Relaxed surfaces of Eu2RhH6 (Fm-3m)

Miller indices refer to the conventional cell with roughly a = 7.5 Å. A slab's termination, or an adsorbate's site, needn't be the most stable one. Unless it was free, the lattice is the bulk crystal's, which may come from another functional.

A (111) slab (6 Eu, 18 H and 3 Rh atoms, net moment 43 μB), relaxed in r2SCAN:
27
Lattice="5.2837 0 0 -2.6419 4.5758 0 0 0 26.2453" pbc="T T F"
H 0 1.415 7.842
Eu 2.642 1.525 7.836
H -1.416 3.868 7.842
H 1.416 3.868 7.842
Rh 0 0 8.799
H 1.218 0.703 9.782
H 4.065 0.703 9.782
H 2.642 3.169 9.782
Eu 0 3.051 9.893
Eu 0 0 12.042
H -1.211 2.352 12.135
H 1.211 2.352 12.135
H 0 4.449 12.135
Rh 0 3.051 13.123
H 0 1.653 14.11
H -1.211 3.75 14.11
H 1.211 3.75 14.11
Eu 2.642 1.525 14.203
Eu 0 3.051 16.352
H 1.424 0.822 16.463
H 3.86 0.822 16.463
H 2.642 2.932 16.463
Rh 2.642 1.525 17.446
Eu 0 0 18.409
H 2.642 0.11 18.403
H 1.416 2.233 18.403
H 3.868 2.233 18.403

A (331) slab (12 Eu, 36 H and 6 Rh atoms, net moment 87.2 μB), relaxed in r2SCAN:
54
Lattice="5.2837 0 0 2.6419 11.5156 0 0 0 26.3869" pbc="T T F"
H 3.826 11.368 7.87
H 6.742 11.368 7.87
H 5.284 1.749 8.644
Eu 2.642 1.822 8.61
Rh 5.284 0.106 9.026
Eu 5.284 9.718 9.218
H 2.642 9.974 9.366
H 1.423 3.918 9.51
H 3.861 3.918 9.51
Eu 5.284 6.022 10.076
H 1.228 0.34 10.171
H 4.056 0.34 10.171
H 2.642 5.874 10.264
Rh 2.642 4.229 10.661
H 2.642 2.571 11.077
H 4.069 8.219 11.072
H 6.499 8.219 11.072
Eu 5.284 2.476 11.162
H 1.432 4.54 11.812
H 3.852 4.54 11.812
H 5.284 10.154 11.878
Eu 2.642 10.32 11.922
Rh 5.284 8.485 12.243
H 5.284 6.81 12.614
Eu 2.642 6.677 12.699
H 1.207 0.947 12.95
H 4.076 0.947 12.95
H 4.076 8.751 13.437
H 6.491 8.751 13.437
Eu 2.642 3.02 13.688
H 5.284 2.887 13.773
Rh 5.284 1.213 14.144
Eu 5.284 10.893 14.465
H 2.642 11.059 14.509
H 1.432 5.158 14.575
H 3.852 5.158 14.575
Eu 5.284 7.221 15.225
H 1.215 1.479 15.315
H 4.069 1.479 15.315
H 2.642 7.126 15.31
Rh 2.642 5.469 15.726
H 2.642 3.823 16.123
H 4.056 9.357 16.216
H 6.512 9.357 16.216
Eu 5.284 3.676 16.311
H 1.423 5.779 16.877
H 3.861 5.779 16.877
H 5.284 11.239 17.021
Eu 2.642 11.494 17.169
Rh 5.284 9.592 17.361
H 5.284 7.948 17.743
Eu 2.642 7.875 17.777
H 4.1 9.845 18.517
H 6.468 9.845 18.517

A (110) slab (8 Eu, 24 H and 4 Rh atoms, net moment 57.2 μB), relaxed in r2SCAN with the first 14 atoms held:
36
Lattice="5.2837 0 0 0 7.4723 0 0 0 26.0274" pbc="T T F"
Rh 0 0 11.804
H 0 1.711 11.804
Eu 2.642 1.868 11.804
Eu 2.642 5.604 11.804
H 0 5.761 11.804
H 1.21 0 13.014
H 4.074 0 13.014
H 1.432 3.736 13.235
H 3.852 3.736 13.235
Eu 0 1.868 14.445
H 2.642 2.025 14.445
Rh 2.642 3.736 14.445
H 2.642 5.447 14.445
Eu 0 5.604 14.445
H 0.001 0 7.837
H 1.485 3.736 8.09
H 3.799 3.736 8.09
Eu 0 1.884 9.044
Eu 0 5.588 9.044
H 2.642 2.059 9.25
Rh 2.642 3.736 9.284
H 2.642 5.413 9.25
H 1.414 3.736 10.441
H 3.869 3.736 10.441
H 1.208 0 10.602
H 4.076 0 10.601
H 3.941 0 15.724
H 1.45 3.736 15.656
H 3.842 3.736 15.655
H 1.303 0 15.756
Rh 0.045 0 16.875
H 0.098 1.681 17.002
H 0.098 5.791 17.002
Eu 2.696 1.743 17.112
Eu 2.696 5.729 17.112
H 4.248 0 18.175

A (211) slab (14 Eu, 42 H and 7 Rh atoms, net moment 100 μB), relaxed in r2SCAN:
63
Lattice="5.2837 0 0 0 12.9424 0 0 0 26.0089" pbc="T T F"
H 1.136 3.32 7.871
H 4.147 3.32 7.871
H 2.642 8.142 8.101
Eu 0 7.231 8.348
Eu 0 1.167 8.525
H 2.642 0.979 8.607
Rh 0 4.23 8.701
H 1.196 5.28 9.275
H 4.088 5.28 9.275
H 1.431 11.972 9.314
H 3.853 11.972 9.314
Eu 2.642 3.335 9.837
Eu 2.642 9.703 9.878
Rh 2.642 0.004 9.986
H 0 9.538 9.959
H 0 3.121 10.096
H 1.442 0.984 10.66
H 3.842 0.984 10.66
H 1.215 7.601 10.747
H 4.068 7.601 10.747
Rh 0 8.605 11.405
H 2.642 11.96 11.361
Eu 0 5.355 11.496
Eu 0 11.85 11.506
H 2.642 5.311 11.634
H 1.214 9.609 12.09
H 4.069 9.609 12.09
H 1.455 3.335 12.311
H 3.829 3.335 12.311
H 0 7.659 12.848
Eu 2.642 1.084 13.021
Rh 2.642 4.314 13.004
Eu 2.642 7.544 12.988
H 0 0.969 13.161
H 1.455 5.293 13.698
H 3.829 5.293 13.698
H 1.214 11.961 13.919
H 4.069 11.961 13.919
H 2.642 3.317 14.375
Eu 0 3.274 14.513
Eu 0 9.72 14.503
Rh 0 0.023 14.604
H 2.642 9.611 14.648
H 1.215 1.028 15.262
H 4.068 1.028 15.262
H 1.442 7.644 15.349
H 3.842 7.644 15.349
H 0 5.507 15.913
Rh 2.642 8.624 16.023
H 0 12.032 16.049
Eu 2.642 11.868 16.131
Eu 2.642 5.293 16.172
H 1.196 3.348 16.734
H 4.088 3.348 16.734
H 1.431 9.599 16.695
H 3.853 9.599 16.695
Rh 0 4.398 17.308
H 2.642 7.649 17.402
Eu 0 7.462 17.484
Eu 0 1.398 17.661
H 2.642 0.486 17.908
H 1.136 5.309 18.138
H 4.147 5.309 18.138
